Relaxed point defects in Ag2BeSiTe4 (I-4)

Each is one defect in a periodic cell, named by the atoms that it adds and removes. Nearby atoms may have rearranged, and its site needn't be the most stable one. Unless it was free, the lattice is the bulk crystal's, which may come from another functional.

Si in place of one Ag atom (Ag11Be6Si7Te24, charge +3), relaxed in r2SCAN:
48
Lattice="-9.3961 3.132 -5.724 -3.132 9.3961 5.724 3.132 9.3961 -5.724" pbc="T T T"
Ag -6.285 9.428 -8.581
Si -6.254 15.652 -8.582
Si -3.122 12.49 -8.455
Te -7.815 7.606 -7.143
Te -4.745 11.175 -7.056
Te -7.737 13.979 -7.14
Be -6.286 6.332 -5.776
Be 0.037 12.416 -5.78
Ag -9.378 9.383 -5.736
Ag -3.108 9.366 -5.726
Be -6.199 12.564 -5.7
Ag -3.146 15.627 -5.674
Be -6.366 18.766 -5.682
Te -4.911 7.769 -4.365
Te 1.345 7.81 -4.385
Te -7.618 11.008 -4.376
Te -7.669 4.787 -4.263
Te -1.351 11.01 -4.349
Te -4.953 14.083 -4.277
Te -7.635 17.243 -4.301
Si -6.25 9.387 -2.991
Si 0.006 9.402 -2.977
Ag -3.067 6.275 -2.856
Ag -9.405 12.563 -2.866
Ag -3.198 12.479 -2.83
Si -6.307 15.671 -2.823
Si 0.006 15.662 -2.755
Te -1.577 1.751 -1.484
Te -7.928 7.965 -1.435
Te -1.509 8.119 -1.384
Te -4.778 10.642 -1.352
Te -10.914 10.761 -1.352
Te -1.621 14.305 -1.388
Te -4.668 17.012 -1.417
Te -4.627 4.486 -1.346
Te -7.884 14.311 -1.346
Ag -0.004 0.044 0.009
Be -3.12 9.383 -0.043
Ag -6.243 12.543 0.029
Ag -0.018 12.553 0.006
Be -3.148 15.675 -0.04
Te -1.801 10.921 1.335
Te -1.679 4.583 1.439
Te -4.374 7.771 1.361
Te -8.137 11.002 1.367
Te -4.442 14.129 1.356
Ag -6.283 9.371 2.79
Si -3.112 12.531 2.805

Si in place of one Ag atom (Ag11Be6Si7Te24, charge +2, atomic moments summing to 0.6 μB), relaxed in r2SCAN:
48
Lattice="-9.3961 3.132 -5.724 -3.132 9.3961 5.724 3.132 9.3961 -5.724" pbc="T T T"
Ag -6.293 9.416 -8.574
Si -3.078 12.453 -8.508
Te -7.814 7.595 -7.106
Te -4.725 11.169 -7.081
Te -7.749 13.936 -7.129
Be -6.264 6.296 -5.762
Be 0.022 12.463 -5.75
Ag -9.385 3.175 -5.687
Ag -9.39 9.382 -5.713
Ag -3.109 9.377 -5.711
Be -6.208 12.543 -5.721
Ag -3.148 15.622 -5.708
Be -6.348 18.769 -5.711
Te -4.92 7.779 -4.357
Te 1.335 7.809 -4.37
Te -7.602 11.002 -4.371
Te -7.553 4.701 -4.276
Te -1.337 11.003 -4.337
Te -4.95 14.078 -4.309
Te -7.622 17.246 -4.313
Si -9.393 6.255 -2.952
Si -6.258 9.384 -2.953
Ag -3.099 6.265 -2.852
Si 0.008 9.399 -2.933
Ag -9.406 12.552 -2.872
Ag -3.17 12.505 -2.841
Si -6.287 15.667 -2.839
Si -0.044 15.71 -2.798
Te -1.576 1.777 -1.42
Te -4.638 4.456 -1.356
Te -7.921 7.991 -1.433
Te -1.539 8.1 -1.383
Te -4.741 10.677 -1.376
Te -10.937 10.76 -1.365
Te -7.871 14.315 -1.37
Te -1.619 14.33 -1.383
Te -4.672 17.001 -1.394
Be -3.13 9.396 -0.04
Ag -6.246 12.543 0.019
Ag -0.011 12.556 -0.002
Be -3.152 15.665 -0.021
Te -4.446 7.835 1.347
Te -1.808 10.932 1.348
Te -1.803 4.688 1.431
Te -8.079 10.929 1.351
Te -4.446 14.122 1.38
Ag -6.271 9.379 2.825
Si -3.118 12.526 2.837

Si in place of one Be atom (Ag12Be5Si7Te24, charge +2), relaxed in r2SCAN:
48
Lattice="-9.3961 3.132 -5.724 -3.132 9.3961 5.724 3.132 9.3961 -5.724" pbc="T T T"
Ag -6.342 9.343 -8.638
Te -4.697 11.116 -7.179
Te -7.846 13.912 -7.171
Te -7.807 7.586 -7.096
Be -6.281 6.261 -5.738
Ag -3.094 9.358 -5.654
Si -6.276 12.515 -5.73
Ag -9.428 15.701 -5.662
Te -7.598 4.721 -4.354
Te 1.329 7.798 -4.396
Te -7.583 17.257 -4.352
Te -4.945 7.793 -4.348
Te -7.675 10.955 -4.255
Te -1.297 10.985 -4.346
Te -4.88 14.117 -4.286
Si -6.218 3.187 -2.905
Ag -9.354 6.309 -2.898
Ag -3.135 6.254 -2.866
Si -0.046 9.31 -2.916
Si -6.203 9.356 -2.817
Ag -3.096 12.476 -2.834
Ag -9.475 12.599 -2.805
Si -6.325 15.701 -2.806
Te -1.579 1.797 -1.397
Te -4.661 4.455 -1.365
Te -7.858 8.08 -1.378
Te -1.609 8.056 -1.377
Te -10.938 10.717 -1.386
Te -4.674 10.744 -1.353
Te -1.597 14.324 -1.406
Te -4.657 16.994 -1.399
Te -7.858 14.316 -1.349
Be -3.103 3.114 -0.035
Ag -0.032 6.234 -0.038
Ag -6.213 6.297 -0.044
Be -9.401 9.413 -0.016
Be -3.137 9.399 -0.006
Ag -12.512 12.531 -0.024
Ag -6.255 12.525 0.049
Be -3.144 15.633 -0.025
Te -1.813 4.661 1.378
Te -4.448 7.861 1.387
Te -8.084 10.934 1.388
Te -1.823 10.946 1.369
Te -4.453 14.124 1.386
Si -3.131 6.26 2.848
Ag -6.255 9.414 2.856
Si -3.136 12.534 2.856

One Ag vacancy (Ag23Be12Si12Te48, charge -1), relaxed in r2SCAN:
95
Lattice="-9.3961 -9.3961 -5.724 -9.3961 9.3961 5.724 -6.2641 6.2641 -11.448" pbc="T T T"
Ag -15.579 -0.088 -14.405
Te -14.107 -4.454 -12.851
Te -14.126 1.785 -12.87
Te -20.395 1.826 -12.828
Be -15.654 -3.126 -11.48
Ag -12.514 0.018 -11.453
Be -15.656 3.113 -11.472
Be -21.957 3.177 -11.487
Be -9.344 3.165 -11.419
Te -8.001 4.826 -10.225
Te -23.311 7.698 -10.227
Te -10.729 -4.677 -10.062
Te -14.332 -1.583 -10.075
Te -16.989 1.586 -10.074
Te -10.703 1.61 -10.065
Te -20.593 4.663 -10.058
Te -14.333 4.665 -10.081
Te -16.985 7.848 -10.079
Te -10.725 7.864 -10.058
Ag -6.336 3.23 -8.665
Ag -12.522 -3.118 -8.585
Si -15.665 -0.005 -8.589
Si -9.393 0.014 -8.579
Ag -18.793 3.124 -8.58
Ag -12.527 3.132 -8.579
Si -9.37 6.234 -8.638
Si -21.941 6.295 -8.634
Si -15.661 6.257 -8.595
Ag -18.796 9.402 -8.591
Ag -12.53 9.4 -8.584
Te -17.251 -1.33 -7.102
Te -10.98 -1.316 -7.09
Te -14.08 1.325 -7.108
Te -7.778 1.347 -7.135
Te -17.247 4.938 -7.101
Te -10.966 4.936 -7.118
Te -20.342 7.593 -7.124
Te -14.077 7.584 -7.111
Te -7.806 7.588 -7.137
Te -17.253 11.194 -7.116
Te -10.83 -7.648 -6.953
Ag -15.648 -3.137 -5.72
Ag -9.394 -3.144 -5.712
Be -12.546 -0.002 -5.715
Be -6.247 0.019 -5.726
Ag -15.677 3.123 -5.7
Ag -9.384 3.126 -5.728
Ag -3.138 3.137 -5.731
Be -18.806 6.265 -5.73
Be -12.52 6.259 -5.745
Ag -15.646 9.41 -5.711
Ag -9.396 9.39 -5.749
Te -7.579 -1.535 -4.35
Te -13.844 4.725 -4.352
Te -7.576 4.73 -4.35
Te -11.206 7.806 -4.351
Te -11.208 -4.738 -4.336
Te -13.881 -1.521 -4.31
Te -17.478 1.547 -4.317
Te -11.208 1.545 -4.344
Te -4.913 1.537 -4.313
Te -17.476 7.811 -4.342
Te -13.848 11.011 -4.33
Si -12.534 -3.138 -2.873
Si -6.252 -3.13 -2.862
Ag -9.394 0.002 -2.863
Si -12.534 3.131 -2.854
Si -6.248 3.145 -2.863
Ag -15.652 6.274 -2.863
Ag -9.401 6.264 -2.867
Si -12.524 9.407 -2.868
Ag -15.758 -0.069 -2.77
Ag -3.042 0.08 -2.773
Si -18.827 3.122 -2.818
Te -10.94 -1.815 -1.391
Te -4.648 -1.815 -1.399
Te -14.135 1.809 -1.39
Te -7.844 1.817 -1.383
Te -4.65 4.45 -1.383
Te -17.19 4.466 -1.4
Te -10.938 4.459 -1.382
Te -14.104 8.077 -1.375
Te -10.932 10.712 -1.374
Ag -12.542 0.001 -0.011
Ag -6.241 -0.01 -0.01
Be -15.711 3.097 0.024
Be -9.39 3.14 0.002
Be -3.096 3.087 -0.038
Ag -12.52 6.265 0.03
Be -9.396 9.391 0.022
Te -14.358 4.66 1.372
Te -8.07 4.686 1.392
Te -10.718 7.85 1.408
Si -9.362 6.284 2.911
Te -7.96 7.654 4.497
